Relaxed structures from a DFT study of the coincidence interface of Cu(111) with W(110)

They can include metastable forms and reference structures, such as a clean host or a free molecule. Learned potentials proposed many of the starting structures, and made any amorphous part.

A slab (Cu80W64), relaxed in r2SCAN with the first 16 atoms held:
144
Lattice="0 8.7579 0 -12.641 0 0 0 0 28.0547" pbc="T T F"
W -11.067 0 22.056
W -7.907 0 22.056
W -4.747 0 22.056
W -1.586 0 22.056
W -9.487 2.189 22.056
W -6.327 2.189 22.056
W -3.167 2.189 22.056
W -0.006 2.189 22.056
W -11.067 4.379 22.056
W -7.907 4.379 22.056
W -4.747 4.379 22.056
W -1.586 4.379 22.056
W -9.487 6.568 22.056
W -6.327 6.568 22.056
W -3.167 6.568 22.056
W -0.006 6.568 22.056
Cu -11.471 1.082 6.892
Cu -8.942 1.097 6.939
Cu -3.89 1.091 6.924
Cu -1.36 1.08 6.885
Cu -10.206 3.277 6.913
Cu -5.154 3.29 6.948
Cu -2.625 3.273 6.9
Cu -0.095 3.268 6.882
Cu -11.471 5.461 6.892
Cu -8.942 5.476 6.939
Cu -3.89 5.47 6.924
Cu -1.36 5.458 6.885
Cu -0.095 7.647 6.882
Cu -10.206 7.656 6.913
Cu -5.154 7.669 6.948
Cu -2.625 7.652 6.9
Cu -6.416 1.106 6.961
Cu -7.679 3.294 6.957
Cu -6.416 5.485 6.961
Cu -7.679 7.672 6.957
Cu -2.611 0.342 8.938
Cu -0.099 0.332 8.927
Cu -11.484 2.526 8.932
Cu -1.351 2.522 8.928
Cu -2.611 4.72 8.938
Cu -0.099 4.711 8.927
Cu -11.484 6.905 8.932
Cu -1.351 6.901 8.928
Cu -10.221 0.351 8.951
Cu -7.683 0.386 9.001
Cu -5.146 0.379 8.991
Cu -3.877 2.549 8.963
Cu -8.952 2.561 8.98
Cu -6.415 2.579 9.004
Cu -10.221 4.73 8.951
Cu -7.683 4.765 9.001
Cu -5.146 4.758 8.991
Cu -8.952 6.94 8.98
Cu -3.877 6.928 8.963
Cu -6.415 6.958 9.004
Cu -0.102 1.724 11.006
Cu -10.239 1.794 10.997
Cu -2.594 1.764 10.99
Cu -5.14 1.876 11.038
Cu -11.497 3.935 10.992
Cu -1.344 3.919 11
Cu -8.963 4.044 11.026
Cu -3.861 4.009 11.008
Cu -2.594 6.142 10.99
Cu -0.102 6.103 11.006
Cu -10.239 6.173 10.997
Cu -5.14 6.255 11.038
Cu -11.497 8.314 10.992
Cu -1.344 8.298 11
Cu -8.963 8.423 11.026
Cu -3.861 8.388 11.008
Cu -7.686 1.895 11.054
Cu -6.414 4.091 11.061
Cu -7.686 6.274 11.054
Cu -6.414 8.47 11.061
Cu -10.21 3.255 13.049
Cu -10.21 7.634 13.049
Cu -11.462 0.915 13.083
Cu -1.371 0.859 13.113
Cu -3.88 1.14 13.056
Cu -8.96 1.237 13.086
Cu -0.091 3.026 13.127
Cu -2.631 3.162 13.062
Cu -5.133 3.488 13.115
Cu -1.371 5.237 13.113
Cu -11.462 5.294 13.083
Cu -3.88 5.519 13.056
Cu -8.96 5.615 13.086
Cu -0.091 7.405 13.127
Cu -2.631 7.541 13.062
Cu -5.133 7.867 13.115
Cu -6.409 1.387 13.166
Cu -7.696 3.551 13.151
Cu -6.409 5.766 13.166
Cu -7.696 7.93 13.151
W -3.165 0.007 15.338
W -11.067 2.209 15.341
W -1.585 2.221 15.349
W -9.486 4.369 15.344
W -3.165 4.386 15.338
W -11.067 6.588 15.341
W -1.585 6.6 15.349
W -9.486 8.748 15.344
W -0.006 0.036 15.354
W -7.906 2.157 15.367
W -4.746 2.168 15.354
W -6.326 4.342 15.373
W -0.006 4.415 15.354
W -7.906 6.536 15.367
W -4.746 6.547 15.354
W -6.326 8.721 15.373
W -11.067 0.007 17.593
W -1.586 0.012 17.594
W -9.488 2.185 17.595
W -6.325 2.174 17.603
W -3.165 2.192 17.593
W -0.006 2.204 17.595
W -11.067 4.386 17.593
W -7.908 4.366 17.602
W -4.744 4.37 17.598
W -1.586 4.391 17.594
W -9.488 6.564 17.595
W -6.325 6.553 17.603
W -3.165 6.571 17.593
W -0.006 6.583 17.595
W -7.908 8.744 17.602
W -4.744 8.749 17.598
W -3.165 0 19.86
W -0.006 0.003 19.86
W -11.067 2.191 19.859
W -7.907 2.186 19.863
W -4.745 2.187 19.861
W -1.586 2.192 19.86
W -9.488 4.378 19.86
W -6.326 4.375 19.863
W -3.165 4.379 19.86
W -0.006 4.382 19.86
W -11.067 6.57 19.859
W -7.907 6.565 19.863
W -4.745 6.566 19.861
W -1.586 6.571 19.86
W -9.488 8.757 19.86
W -6.326 8.754 19.863

A periodic cell (Cu120W64), relaxed in r2SCAN with the first 36 atoms held:
184
Lattice="0 8.7579 0 -12.641 0 0 0 0.7303 21.6054" pbc="T T T"
Cu -2.72 0.145 1.141
Cu -7.756 0.584 1.145
Cu -1.444 2.225 1.078
Cu -11.515 2.334 1.141
Cu -6.48 2.773 1.145
Cu -0.15 4.414 1.078
Cu -2.72 4.524 1.141
Cu -7.756 4.963 1.145
Cu -1.444 6.604 1.078
Cu -11.515 6.713 1.141
Cu -6.48 7.152 1.145
Cu -0.15 8.793 1.078
Cu -10.265 0.313 1.203
Cu -5.22 0.48 1.193
Cu -3.97 2.503 1.203
Cu -9.016 2.67 1.193
Cu -10.265 4.692 1.203
Cu -5.22 4.859 1.193
Cu -3.97 6.882 1.203
Cu -9.016 7.049 1.193
W -6.327 2.131 20.519
W -9.491 2.154 20.526
W -3.164 2.186 20.507
W -0.009 2.207 20.482
W -7.909 4.32 20.519
W -4.745 4.343 20.526
W -11.071 4.376 20.507
W -1.586 4.397 20.482
W -9.491 6.533 20.526
W -6.327 6.51 20.519
W -3.164 6.565 20.507
W -0.009 6.586 20.482
W -7.909 8.699 20.519
W -4.745 8.722 20.526
W -11.071 8.755 20.507
W -1.586 8.776 20.482
Cu -2.709 1.744 3.212
Cu -0.161 1.711 3.178
Cu -11.527 3.933 3.212
Cu -1.434 3.9 3.178
Cu -2.709 6.123 3.212
Cu -0.161 6.09 3.178
Cu -11.527 8.312 3.212
Cu -1.434 8.279 3.178
Cu -10.249 1.806 3.251
Cu -7.738 1.893 3.269
Cu -5.25 1.863 3.274
Cu -3.987 3.995 3.251
Cu -8.985 4.052 3.274
Cu -6.498 4.083 3.269
Cu -10.249 6.184 3.251
Cu -5.25 6.242 3.274
Cu -7.738 6.272 3.269
Cu -8.985 8.431 3.274
Cu -3.987 8.374 3.251
Cu -6.498 8.462 3.269
Cu -1.429 1.037 5.242
Cu -0.166 3.226 5.242
Cu -1.429 5.416 5.242
Cu -0.166 7.605 5.242
Cu -11.54 1.053 5.264
Cu -9.004 1.103 5.337
Cu -3.966 1.079 5.302
Cu -2.696 3.243 5.264
Cu -10.27 3.269 5.302
Cu -5.231 3.293 5.337
Cu -11.54 5.432 5.264
Cu -9.004 5.482 5.337
Cu -3.966 5.458 5.302
Cu -10.27 7.648 5.302
Cu -2.696 7.621 5.264
Cu -5.231 7.672 5.337
Cu -6.49 1.115 5.352
Cu -7.746 3.305 5.352
Cu -6.49 5.494 5.352
Cu -7.746 7.684 5.352
Cu -2.684 0.32 7.325
Cu -0.17 0.308 7.309
Cu -11.552 2.51 7.325
Cu -1.425 2.497 7.309
Cu -2.684 4.699 7.325
Cu -0.17 4.687 7.309
Cu -11.552 6.888 7.325
Cu -1.425 6.876 7.309
Cu -10.286 0.344 7.359
Cu -7.749 0.386 7.42
Cu -5.219 0.37 7.398
Cu -3.95 2.534 7.359
Cu -9.017 2.56 7.398
Cu -6.486 2.576 7.42
Cu -10.286 4.723 7.359
Cu -5.219 4.749 7.398
Cu -7.749 4.765 7.42
Cu -9.017 6.939 7.398
Cu -3.95 6.913 7.359
Cu -6.486 6.955 7.42
Cu -0.177 1.72 9.391
Cu -10.307 1.807 9.411
Cu -2.665 1.75 9.387
Cu -11.571 3.94 9.387
Cu -1.418 3.909 9.391
Cu -3.928 3.997 9.411
Cu -2.665 6.129 9.387
Cu -0.177 6.098 9.391
Cu -10.307 6.186 9.411
Cu -11.571 8.319 9.387
Cu -1.418 8.288 9.391
Cu -3.928 8.376 9.411
Cu -7.754 1.902 9.484
Cu -5.206 1.869 9.45
Cu -9.03 4.058 9.45
Cu -6.482 4.091 9.484
Cu -5.206 6.248 9.45
Cu -7.754 6.281 9.484
Cu -9.03 8.437 9.45
Cu -6.482 8.47 9.484
Cu -1.435 0.84 11.514
Cu -11.541 0.943 11.468
Cu -3.944 1.11 11.46
Cu -9.041 1.279 11.521
Cu -0.16 3.029 11.514
Cu -2.695 3.133 11.468
Cu -10.292 3.3 11.46
Cu -5.194 3.469 11.521
Cu -1.435 5.219 11.514
Cu -11.541 5.322 11.468
Cu -3.944 5.489 11.46
Cu -9.041 5.658 11.521
Cu -0.16 7.408 11.514
Cu -2.695 7.512 11.468
Cu -10.292 7.679 11.46
Cu -5.194 7.848 11.521
Cu -6.471 1.389 11.585
Cu -7.765 3.578 11.585
Cu -6.471 5.768 11.585
Cu -7.765 7.957 11.585
W -11.066 2.188 13.741
W -1.588 2.21 13.747
W -3.17 4.377 13.741
W -0.006 4.4 13.747
W -11.066 6.567 13.741
W -1.588 6.589 13.747
W -3.17 8.756 13.741
W -0.006 8.779 13.747
W -7.906 2.135 13.785
W -4.751 2.156 13.76
W -9.485 4.345 13.76
W -6.329 4.324 13.785
W -7.906 6.514 13.785
W -4.751 6.535 13.76
W -9.485 8.724 13.76
W -6.329 8.703 13.785
W -9.489 2.164 16.009
W -6.327 2.153 16.02
W -3.168 2.178 15.997
W -0.007 2.19 15.992
W -7.909 4.342 16.02
W -11.068 4.368 15.997
W -4.747 4.353 16.009
W -1.588 4.379 15.992
W -9.489 6.542 16.009
W -6.327 6.532 16.02
W -3.168 6.557 15.997
W -0.007 6.568 15.992
W -11.068 8.747 15.997
W -7.909 8.721 16.02
W -4.747 8.732 16.009
W -1.588 8.758 15.992
W -1.589 2.189 18.247
W -0.006 4.378 18.247
W -1.589 6.568 18.247
W -0.006 8.757 18.247
W -11.067 2.178 18.257
W -7.909 2.152 18.275
W -4.747 2.163 18.27
W -6.327 4.341 18.275
W -9.489 4.353 18.27
W -3.169 4.368 18.257
W -7.909 6.531 18.275
W -4.747 6.542 18.27
W -11.067 6.557 18.257
W -9.489 8.732 18.27
W -6.327 8.72 18.275
W -3.169 8.747 18.257

A periodic cell (Cu119W64), relaxed in r2SCAN with the first 36 atoms held:
183
Lattice="0 8.7579 0 -12.641 0 0 0 0.7303 21.6054" pbc="T T T"
Cu -2.719 0.145 1.141
Cu -7.755 0.584 1.145
Cu -1.443 2.225 1.078
Cu -11.514 2.334 1.141
Cu -6.479 2.773 1.145
Cu -0.149 4.414 1.078
Cu -2.719 4.524 1.141
Cu -7.755 4.963 1.145
Cu -1.443 6.604 1.078
Cu -11.514 6.713 1.141
Cu -6.479 7.152 1.145
Cu -0.149 8.793 1.078
Cu -10.264 0.313 1.203
Cu -5.219 0.48 1.193
Cu -3.969 2.503 1.203
Cu -9.015 2.67 1.193
Cu -10.264 4.692 1.203
Cu -5.219 4.859 1.193
Cu -3.969 6.882 1.203
Cu -9.015 7.049 1.193
W -6.326 2.131 20.519
W -9.49 2.154 20.526
W -3.163 2.186 20.507
W -0.008 2.207 20.482
W -7.908 4.32 20.519
W -4.744 4.343 20.526
W -11.07 4.376 20.507
W -1.585 4.397 20.482
W -9.49 6.533 20.526
W -6.326 6.51 20.519
W -3.163 6.565 20.507
W -0.008 6.586 20.482
W -7.908 8.699 20.519
W -4.744 8.722 20.526
W -11.07 8.755 20.507
W -1.585 8.776 20.482
Cu -2.708 1.737 3.218
Cu -0.158 1.701 3.179
Cu -11.522 3.922 3.215
Cu -1.431 3.89 3.181
Cu -2.706 6.115 3.214
Cu -0.157 6.079 3.179
Cu -11.522 8.302 3.212
Cu -1.431 8.27 3.179
Cu -10.243 1.796 3.252
Cu -7.732 1.884 3.277
Cu -5.245 1.856 3.286
Cu -8.979 4.043 3.279
Cu -3.984 3.987 3.258
Cu -6.491 4.075 3.278
Cu -10.245 6.174 3.256
Cu -5.246 6.237 3.281
Cu -7.734 6.264 3.275
Cu -8.982 8.422 3.278
Cu -3.985 8.369 3.259
Cu -6.493 8.455 3.279
Cu -1.423 1.021 5.246
Cu -0.16 3.209 5.246
Cu -1.424 5.398 5.245
Cu -0.159 7.588 5.242
Cu -11.531 1.036 5.264
Cu -8.995 1.087 5.345
Cu -3.961 1.067 5.324
Cu -2.693 3.227 5.277
Cu -10.261 3.25 5.309
Cu -11.536 5.413 5.271
Cu -3.96 5.446 5.309
Cu -8.999 5.464 5.346
Cu -10.265 7.63 5.308
Cu -2.69 7.608 5.268
Cu -6.481 1.102 5.378
Cu -7.732 3.289 5.367
Cu -5.222 3.279 5.361
Cu -6.484 5.484 5.363
Cu -7.741 7.67 5.364
Cu -5.226 7.663 5.354
Cu -2.672 0.297 7.333
Cu -0.159 0.284 7.308
Cu -11.543 2.485 7.328
Cu -1.419 2.474 7.316
Cu -2.681 4.677 7.337
Cu -0.172 4.658 7.32
Cu -11.549 6.862 7.332
Cu -1.417 6.853 7.31
Cu -10.275 0.321 7.364
Cu -7.736 0.365 7.442
Cu -5.206 0.356 7.442
Cu -8.999 2.537 7.409
Cu -3.943 2.511 7.4
Cu -10.283 4.698 7.369
Cu -7.74 4.746 7.429
Cu -5.208 4.74 7.416
Cu -9.013 6.916 7.409
Cu -6.481 6.942 7.438
Cu -3.941 6.897 7.365
Cu -6.461 2.554 7.459
Cu -2.652 1.7 9.41
Cu -0.174 1.688 9.396
Cu -10.3 1.788 9.412
Cu -11.585 3.91 9.396
Cu -1.442 3.857 9.423
Cu -3.925 3.966 9.446
Cu -2.66 6.098 9.388
Cu -0.188 6.058 9.403
Cu -10.311 6.163 9.421
Cu -11.564 8.292 9.389
Cu -1.403 8.257 9.397
Cu -3.892 8.356 9.433
Cu -7.732 1.886 9.505
Cu -9.029 4.04 9.456
Cu -6.475 4.086 9.491
Cu -7.747 6.267 9.499
Cu -5.194 6.255 9.468
Cu -9.017 8.42 9.461
Cu -6.45 8.455 9.538
Cu -5.144 1.824 9.572
Cu -1.469 0.792 11.524
Cu -11.548 0.939 11.465
Cu -9.061 1.298 11.529
Cu -2.893 2.867 11.536
Cu -0.209 2.988 11.523
Cu -10.311 3.305 11.462
Cu -5.255 3.54 11.533
Cu -1.494 5.105 11.545
Cu -11.564 5.306 11.473
Cu -3.952 5.492 11.454
Cu -9.043 5.683 11.529
Cu -0.162 7.378 11.517
Cu -2.662 7.454 11.464
Cu -10.297 7.685 11.464
Cu -6.489 1.454 11.62
Cu -7.781 3.627 11.594
Cu -6.428 5.912 11.612
Cu -7.758 8.008 11.603
Cu -5.029 8.165 11.594
W -4.744 2.147 13.711
W -11.068 2.186 13.742
W -1.583 2.208 13.748
W -3.177 4.371 13.724
W -0.004 4.399 13.75
W -11.067 6.568 13.743
W -4.746 6.556 13.739
W -1.589 6.582 13.736
W -3.169 8.774 13.701
W -0.005 8.776 13.74
W -7.919 2.149 13.788
W -6.334 4.345 13.778
W -9.492 4.351 13.762
W -7.916 6.522 13.79
W -9.49 8.732 13.765
W -6.341 8.716 13.791
W -9.49 2.168 16.012
W -6.323 2.157 16.006
W -3.172 2.181 15.98
W -0.007 2.191 15.994
W -7.908 4.348 16.018
W -11.069 4.369 16
W -4.747 4.355 15.99
W -1.592 4.381 15.986
W -9.492 6.546 16.013
W -6.326 6.538 16.015
W -3.17 6.564 15.978
W -0.01 6.571 15.989
W -11.071 8.749 15.998
W -7.912 8.726 16.025
W -4.745 8.738 15.993
W -1.594 8.762 15.978
W -1.591 2.189 18.243
W -3.17 4.37 18.249
W -0.009 4.38 18.246
W -1.591 6.57 18.243
W -0.009 8.758 18.245
W -11.069 2.18 18.259
W -7.906 2.155 18.273
W -4.746 2.166 18.262
W -6.325 4.343 18.271
W -9.488 4.355 18.27
W -7.907 6.533 18.274
W -4.746 6.544 18.262
W -11.069 6.559 18.258
W -9.488 8.734 18.271
W -6.325 8.724 18.271
W -3.17 8.748 18.25

A periodic cell (Cu119W64), relaxed in r2SCAN with the first 36 atoms held:
183
Lattice="0 8.7579 0 -12.641 0 0 0 0.7303 21.6054" pbc="T T T"
Cu -2.719 0.145 1.141
Cu -7.755 0.584 1.145
Cu -1.443 2.225 1.078
Cu -11.514 2.334 1.141
Cu -6.479 2.773 1.145
Cu -0.149 4.414 1.078
Cu -2.719 4.524 1.141
Cu -7.755 4.963 1.145
Cu -1.443 6.604 1.078
Cu -11.514 6.713 1.141
Cu -6.479 7.152 1.145
Cu -0.149 8.793 1.078
Cu -10.264 0.313 1.203
Cu -5.219 0.48 1.193
Cu -3.969 2.503 1.203
Cu -9.015 2.67 1.193
Cu -10.264 4.692 1.203
Cu -5.219 4.859 1.193
Cu -3.969 6.882 1.203
Cu -9.015 7.049 1.193
W -6.326 2.131 20.519
W -9.49 2.154 20.526
W -3.163 2.186 20.507
W -0.008 2.207 20.482
W -7.908 4.32 20.519
W -4.744 4.343 20.526
W -11.07 4.376 20.507
W -1.585 4.397 20.482
W -9.49 6.533 20.526
W -6.326 6.51 20.519
W -3.163 6.565 20.507
W -0.008 6.586 20.482
W -7.908 8.699 20.519
W -4.744 8.722 20.526
W -11.07 8.755 20.507
W -1.585 8.776 20.482
Cu -2.717 1.745 3.216
Cu -0.167 1.71 3.18
Cu -11.533 3.931 3.215
Cu -1.439 3.9 3.178
Cu -2.716 6.125 3.215
Cu -0.167 6.089 3.178
Cu -11.533 8.311 3.212
Cu -1.441 8.279 3.182
Cu -10.255 1.802 3.256
Cu -7.744 1.891 3.273
Cu -5.255 1.862 3.281
Cu -8.993 4.049 3.278
Cu -3.995 3.997 3.251
Cu -6.506 4.083 3.269
Cu -10.256 6.183 3.253
Cu -5.258 6.244 3.278
Cu -7.747 6.271 3.271
Cu -8.992 8.43 3.275
Cu -3.993 8.375 3.259
Cu -6.502 8.461 3.277
Cu -1.444 1.035 5.244
Cu -0.183 3.22 5.246
Cu -1.441 5.414 5.243
Cu -0.18 7.6 5.243
Cu -11.556 1.047 5.27
Cu -9.016 1.098 5.344
Cu -3.979 1.078 5.319
Cu -2.713 3.245 5.266
Cu -10.287 3.262 5.309
Cu -5.246 3.299 5.341
Cu -11.554 5.426 5.266
Cu -9.021 5.477 5.34
Cu -3.979 5.462 5.304
Cu -10.285 7.644 5.303
Cu -2.71 7.621 5.275
Cu -6.499 1.113 5.364
Cu -7.759 3.3 5.357
Cu -6.507 5.495 5.354
Cu -7.76 7.681 5.355
Cu -5.241 7.674 5.356
Cu -2.717 0.309 7.342
Cu -0.205 0.299 7.316
Cu -11.584 2.5 7.332
Cu -1.462 2.486 7.317
Cu -2.708 4.7 7.326
Cu -0.198 4.676 7.311
Cu -11.577 6.881 7.324
Cu -1.453 6.874 7.316
Cu -10.311 0.338 7.365
Cu -7.762 0.386 7.428
Cu -5.217 0.36 7.444
Cu -3.976 2.529 7.367
Cu -9.04 2.556 7.404
Cu -6.503 2.579 7.426
Cu -10.31 4.718 7.364
Cu -7.771 4.765 7.42
Cu -5.237 4.765 7.403
Cu -9.036 6.937 7.399
Cu -3.962 6.928 7.386
Cu -6.499 6.962 7.428
Cu -2.736 1.695 9.39
Cu -0.233 1.702 9.397
Cu -10.344 1.813 9.415
Cu -11.609 3.939 9.389
Cu -1.456 3.884 9.397
Cu -3.957 3.986 9.409
Cu -2.697 6.114 9.391
Cu -0.219 6.096 9.389
Cu -10.337 6.193 9.411
Cu -5.2 6.298 9.448
Cu -11.617 8.317 9.388
Cu -1.501 8.274 9.397
Cu -7.781 1.91 9.488
Cu -5.241 1.87 9.452
Cu -9.053 4.069 9.454
Cu -6.505 4.115 9.484
Cu -7.772 6.298 9.484
Cu -9.066 8.446 9.454
Cu -6.499 8.481 9.487
Cu -3.989 1.057 11.434
Cu -3.981 5.456 11.449
Cu -1.478 0.818 11.52
Cu -11.578 0.958 11.464
Cu -9.075 1.298 11.53
Cu -0.192 3.031 11.511
Cu -2.738 3.085 11.474
Cu -10.325 3.324 11.461
Cu -5.23 3.436 11.509
Cu -1.473 5.197 11.518
Cu -11.577 5.342 11.461
Cu -9.071 5.678 11.526
Cu -0.204 7.413 11.505
Cu -2.747 7.485 11.458
Cu -10.33 7.7 11.46
Cu -5.226 7.82 11.49
Cu -6.498 1.37 11.574
Cu -7.79 3.586 11.587
Cu -6.49 5.76 11.573
Cu -7.792 7.962 11.584
W -11.054 2.181 13.74
W -4.737 2.155 13.749
W -1.574 2.208 13.749
W -12.637 4.395 13.745
W -3.157 4.376 13.739
W -4.735 6.536 13.746
W -11.055 6.561 13.738
W -1.578 6.586 13.745
W -12.634 8.774 13.747
W -3.156 8.756 13.731
W -7.898 2.132 13.784
W -9.475 4.34 13.761
W -6.317 4.322 13.779
W -7.895 6.51 13.784
W -9.472 8.718 13.759
W -6.316 8.702 13.777
W -12.639 2.187 15.991
W -9.481 2.16 16.008
W -6.317 2.151 16.015
W -3.161 2.176 15.993
W -7.9 4.34 16.017
W -11.06 4.365 15.996
W -4.738 4.352 16.003
W -1.581 4.377 15.991
W -9.481 6.539 16.009
W -6.318 6.53 16.015
W -3.16 6.558 15.991
W 0 6.566 15.989
W -11.06 8.743 15.996
W -7.9 8.718 16.017
W -4.739 8.73 16.003
W -1.579 8.757 15.991
W -1.584 2.188 18.246
W -0.001 4.377 18.247
W -1.584 6.567 18.246
W -0.002 8.755 18.247
W -11.063 2.177 18.257
W -7.903 2.151 18.273
W -4.742 2.163 18.267
W -6.322 4.341 18.272
W -9.483 4.351 18.269
W -3.164 4.367 18.255
W -7.903 6.53 18.273
W -4.742 6.542 18.267
W -11.063 6.556 18.257
W -9.483 8.731 18.269
W -6.322 8.719 18.273
W -3.165 8.746 18.255

A periodic cell (Cu119W64), relaxed in r2SCAN with the first 36 atoms held:
183
Lattice="0 8.7579 0 -12.641 0 0 0 0.7303 21.6054" pbc="T T T"
Cu -2.719 0.145 1.141
Cu -7.755 0.584 1.145
Cu -1.443 2.225 1.078
Cu -11.514 2.334 1.141
Cu -6.479 2.773 1.145
Cu -0.149 4.414 1.078
Cu -2.719 4.524 1.141
Cu -7.755 4.963 1.145
Cu -1.443 6.604 1.078
Cu -11.514 6.713 1.141
Cu -6.479 7.152 1.145
Cu -0.149 8.793 1.078
Cu -10.264 0.313 1.203
Cu -5.219 0.48 1.193
Cu -3.969 2.503 1.203
Cu -9.015 2.67 1.193
Cu -10.264 4.692 1.203
Cu -5.219 4.859 1.193
Cu -3.969 6.882 1.203
Cu -9.015 7.049 1.193
W -6.326 2.131 20.519
W -9.49 2.154 20.526
W -3.163 2.186 20.507
W -0.008 2.207 20.482
W -7.908 4.32 20.519
W -4.744 4.343 20.526
W -11.07 4.376 20.507
W -1.585 4.397 20.482
W -9.49 6.533 20.526
W -6.326 6.51 20.519
W -3.163 6.565 20.507
W -0.008 6.586 20.482
W -7.908 8.699 20.519
W -4.744 8.722 20.526
W -11.07 8.755 20.507
W -1.585 8.776 20.482
Cu -2.711 1.738 3.211
Cu -0.163 1.703 3.181
Cu -11.529 3.926 3.213
Cu -1.435 3.893 3.177
Cu -2.712 6.117 3.214
Cu -0.163 6.083 3.177
Cu -11.528 8.305 3.215
Cu -1.435 8.272 3.179
Cu -10.251 1.798 3.255
Cu -7.742 1.889 3.271
Cu -5.254 1.86 3.274
Cu -8.989 4.046 3.276
Cu -3.99 3.991 3.253
Cu -6.501 4.081 3.275
Cu -10.251 6.179 3.252
Cu -5.253 6.238 3.282
Cu -7.739 6.267 3.277
Cu -8.986 8.425 3.278
Cu -3.991 8.369 3.256
Cu -6.498 8.457 3.278
Cu -1.439 1.022 5.246
Cu -0.173 3.212 5.243
Cu -1.435 5.402 5.241
Cu -0.173 7.591 5.246
Cu -11.547 1.038 5.269
Cu -9.009 1.09 5.343
Cu -3.973 1.072 5.304
Cu -2.701 3.232 5.263
Cu -10.278 3.256 5.305
Cu -5.237 3.286 5.336
Cu -11.546 5.419 5.263
Cu -3.972 5.449 5.31
Cu -9.011 5.471 5.34
Cu -10.273 7.635 5.308
Cu -2.703 7.61 5.265
Cu -6.495 1.113 5.359
Cu -7.754 3.298 5.355
Cu -6.493 5.49 5.371
Cu -7.746 7.674 5.365
Cu -5.237 7.662 5.356
Cu -2.71 0.294 7.333
Cu -0.19 0.288 7.315
Cu -11.566 2.492 7.327
Cu -1.443 2.475 7.312
Cu -2.699 4.684 7.328
Cu -0.185 4.667 7.308
Cu -11.564 6.871 7.328
Cu -1.444 6.857 7.313
Cu -10.297 0.328 7.364
Cu -7.751 0.376 7.429
Cu -5.232 0.355 7.41
Cu -9.025 2.548 7.399
Cu -3.962 2.521 7.357
Cu -6.494 2.58 7.426
Cu -10.294 4.709 7.36
Cu -5.221 4.747 7.413
Cu -7.75 4.763 7.428
Cu -9.017 6.928 7.406
Cu -3.97 6.886 7.378
Cu -6.47 6.933 7.469
Cu -2.689 1.708 9.39
Cu -0.202 1.703 9.394
Cu -10.32 1.803 9.411
Cu -5.223 1.85 9.449
Cu -11.588 3.929 9.386
Cu -1.442 3.889 9.393
Cu -3.942 3.969 9.403
Cu -9.032 4.064 9.449
Cu -2.705 6.103 9.386
Cu -0.202 6.082 9.393
Cu -10.33 6.182 9.412
Cu -11.596 8.308 9.39
Cu -3.983 8.298 9.418
Cu -1.455 8.258 9.401
Cu -7.766 1.911 9.487
Cu -6.464 4.133 9.484
Cu -7.762 6.283 9.489
Cu -9.043 8.433 9.454
Cu -6.499 8.455 9.491
Cu -4.017 5.477 11.397
Cu -1.454 0.819 11.522
Cu -11.558 0.949 11.464
Cu -3.969 1.067 11.453
Cu -9.057 1.286 11.524
Cu -0.181 3.028 11.511
Cu -2.726 3.1 11.467
Cu -10.306 3.309 11.456
Cu -5.217 3.442 11.507
Cu -1.478 5.204 11.517
Cu -11.563 5.325 11.464
Cu -9.057 5.664 11.522
Cu -0.184 7.401 11.516
Cu -2.734 7.474 11.481
Cu -10.312 7.686 11.462
Cu -5.233 7.83 11.518
Cu -6.49 1.37 11.581
Cu -7.771 3.58 11.577
Cu -6.49 5.759 11.559
Cu -7.783 7.95 11.584
W -11.061 2.186 13.738
W -1.584 2.211 13.745
W -3.168 4.383 13.723
W -0.003 4.4 13.743
W -4.741 6.534 13.741
W -11.059 6.563 13.739
W -12.639 8.778 13.745
W -3.16 8.757 13.744
W -7.9 2.134 13.781
W -4.742 2.155 13.755
W -9.48 4.343 13.759
W -6.318 4.325 13.774
W -7.902 6.513 13.785
W -1.577 6.589 13.754
W -9.48 8.724 13.761
W -6.324 8.702 13.784
W -9.484 2.164 16.008
W -6.322 2.155 16.016
W -3.164 2.181 15.993
W -0.002 2.19 15.99
W -7.903 4.341 16.016
W -11.064 4.367 15.996
W -4.741 4.356 16.001
W -1.586 4.379 15.987
W -9.483 6.541 16.007
W -6.322 6.531 16.016
W -3.163 6.558 15.994
W -0.002 6.567 15.991
W -11.063 8.746 15.996
W -7.903 8.721 16.018
W -4.743 8.731 16.005
W -1.583 8.759 15.993
W -1.585 2.19 18.246
W -0.003 4.378 18.246
W -1.586 6.568 18.246
W -0.004 8.757 18.247
W -11.065 2.178 18.257
W -7.906 2.152 18.273
W -4.744 2.164 18.267
W -6.324 4.342 18.272
W -9.485 4.353 18.269
W -3.166 4.368 18.256
W -7.905 6.531 18.273
W -4.744 6.542 18.267
W -11.064 6.558 18.257
W -9.485 8.732 18.269
W -6.324 8.721 18.273
W -3.167 8.747 18.256
